Relaxed structures: Fm-3m SrCl2(111) on R3m MoS2(0001)

3 cells of SrCl2(111) on 7 of MoS2(0001), with [1-21] along [41-50]; the film is strained by −1.4% and −1.4% in the plane and +2.0% along its normal. The learned potential PET-MAD placed the film on the substrate, for up to three pairs of terminations. DFT then relaxed up to 6 Å on each side of the interface, with the rest of the substrate held and the rest of the film rigid, and the same atoms of each slab alone.

The interface (30 Cl, 28 Mo, 56 S and 15 Sr atoms), relaxed in r2SCAN+rVV10:
129
Lattice="-1.5888 8.2555 0 -6.3551 -5.5037 0 0 0 57.6" pbc="T T F"
S -6.357 -1.825 7.14
S -3.18 -1.825 7.14
S -4.768 0.927 7.14
S -1.591 0.926 7.14
S -6.357 3.678 7.14
S -3.18 3.678 7.14
S -1.591 6.43 7.14
Mo -4.769 -2.743 8.694
Mo -6.358 0.008 8.694
Mo -3.18 0.008 8.694
Mo -0.003 0.009 8.694
Mo -4.769 2.76 8.694
Mo -1.591 2.76 8.694
Mo -3.18 5.512 8.694
S -6.357 -1.824 10.248
S -3.18 -1.824 10.248
S -4.768 0.928 10.248
S -1.591 0.928 10.248
S -6.357 3.679 10.248
S -3.179 3.679 10.248
S -1.591 6.431 10.248
S -4.766 -2.752 13.283
S -6.355 0 13.283
S -3.178 0 13.283
S 0 0 13.283
S -4.766 2.752 13.283
S -1.589 2.752 13.283
S -3.178 5.504 13.283
Mo -6.355 -3.669 14.838
Mo -4.766 -0.917 14.838
Mo -1.589 -0.917 14.838
Mo -6.355 1.835 14.838
Mo -3.178 1.835 14.838
Mo -4.766 4.586 14.838
Mo -1.589 4.586 14.838
S -4.766 -2.752 16.393
S -6.355 0 16.393
S -3.178 0 16.393
S 0 0 16.393
S -4.766 2.752 16.393
S -1.589 2.752 16.393
S -3.178 5.504 16.393
S -6.355 -3.669 19.486
S -4.766 -0.917 19.486
S -1.589 -0.917 19.486
S -6.355 1.835 19.486
S -3.178 1.835 19.486
S -4.766 4.586 19.486
S -1.589 4.586 19.486
Mo -6.355 -1.835 21.04
Mo -3.178 -1.835 21.04
Mo -4.766 0.917 21.04
Mo -1.589 0.917 21.04
Mo -6.355 3.669 21.04
Mo -3.178 3.669 21.04
Mo -1.589 6.421 21.04
S -6.355 -3.669 22.595
S -4.766 -0.917 22.595
S -1.589 -0.917 22.595
S -6.355 1.835 22.595
S -3.178 1.835 22.595
S -4.766 4.586 22.595
S -1.589 4.586 22.595
S -6.348 -1.849 25.639
S -3.184 -1.838 25.639
S -4.757 0.914 25.641
S -1.585 0.907 25.643
S -3.177 3.656 25.632
S -1.581 6.419 25.626
S -6.349 3.665 25.651
Mo -4.763 -2.759 27.206
Mo -6.351 -0.01 27.18
Mo -3.173 -0.008 27.197
Mo -7.939 2.743 27.195
Mo -4.762 2.744 27.199
Mo -1.587 2.743 27.19
Mo -3.174 5.497 27.172
S -6.363 -1.836 28.745
S -3.16 -1.843 28.747
S -3.171 3.678 28.734
S -1.585 6.401 28.721
S -4.768 0.905 28.751
S -1.583 0.91 28.753
S -6.351 3.658 28.762
Cl -4.868 -2.138 31.896
Cl -3.287 2.425 31.892
Cl -1.702 7.06 31.953
Sr -2.76 -0.302 33.01
Sr -5.932 3.371 33.001
Sr -1.164 4.28 33.007
Cl -5.404 0.612 34.029
Cl -0.639 1.546 34.034
Cl -3.813 5.191 34.024
Cl -2.754 -0.303 36.014
Cl -5.933 3.368 36.014
Cl -1.167 4.29 36.018
Sr -5.403 0.617 37.056
Sr -0.637 1.534 37.056
Sr -3.815 5.203 37.056
Cl -4.873 -2.134 38.1
Cl -3.285 2.452 38.1
Cl -1.696 7.038 38.1
Cl -5.403 0.617 40.111
Cl -0.637 1.534 40.111
Cl -3.814 5.203 40.111
Sr -4.874 -2.135 41.155
Sr -3.285 2.451 41.155
Sr -1.696 7.038 41.155
Cl -2.755 -0.3 42.199
Cl -5.933 3.369 42.199
Cl -1.166 4.287 42.199
Cl -4.873 -2.135 44.211
Cl -3.285 2.451 44.211
Cl -1.696 7.038 44.211
Sr -2.755 -0.3 45.255
Sr -5.933 3.369 45.255
Sr -1.167 4.286 45.255
Cl -5.402 0.619 46.292
Cl -0.635 1.536 46.292
Cl -3.813 5.205 46.292
Cl -2.76 -0.307 48.288
Cl -5.938 3.363 48.288
Cl -1.172 4.28 48.288
Sr -5.405 0.613 49.328
Sr -0.638 1.53 49.328
Sr -3.816 5.2 49.328
Cl -4.879 -2.142 50.475
Cl -3.29 2.445 50.475
Cl -1.702 7.031 50.475

The strained slab of Fm-3m SrCl2(111) alone (30 Cl and 15 Sr atoms), relaxed in r2SCAN+rVV10:
45
Lattice="-1.5888 8.2555 0 -6.3551 -5.5037 0 0 0 32" pbc="T T F"
Cl -4.873 -2.134 6.682
Cl -3.284 2.452 6.682
Cl -1.696 7.039 6.682
Sr -2.756 -0.299 7.827
Sr -5.934 3.37 7.827
Sr -1.167 4.287 7.827
Cl -5.403 0.618 8.866
Cl -0.637 1.535 8.866
Cl -3.814 5.204 8.866
Cl -2.755 -0.298 10.862
Cl -5.932 3.371 10.862
Cl -1.166 4.288 10.862
Sr -5.403 0.619 11.899
Sr -0.636 1.536 11.899
Sr -3.814 5.205 11.899
Cl -4.873 -2.133 12.943
Cl -3.284 2.454 12.943
Cl -1.695 7.04 12.943
Cl -5.402 0.619 14.954
Cl -0.636 1.536 14.954
Cl -3.814 5.205 14.954
Sr -4.873 -2.133 15.998
Sr -3.284 2.453 15.998
Sr -1.696 7.04 15.998
Cl -2.754 -0.298 17.042
Cl -5.932 3.371 17.042
Cl -1.166 4.288 17.042
Cl -4.873 -2.133 19.054
Cl -3.284 2.453 19.054
Cl -1.695 7.04 19.054
Sr -2.755 -0.298 20.098
Sr -5.932 3.371 20.098
Sr -1.166 4.288 20.098
Cl -5.401 0.621 21.136
Cl -0.634 1.538 21.136
Cl -3.812 5.207 21.136
Cl -2.76 -0.305 23.131
Cl -5.937 3.364 23.131
Cl -1.171 4.282 23.131
Sr -5.404 0.615 24.171
Sr -0.638 1.532 24.171
Sr -3.815 5.201 24.171
Cl -4.878 -2.14 25.318
Cl -3.29 2.447 25.318
Cl -1.701 7.033 25.318
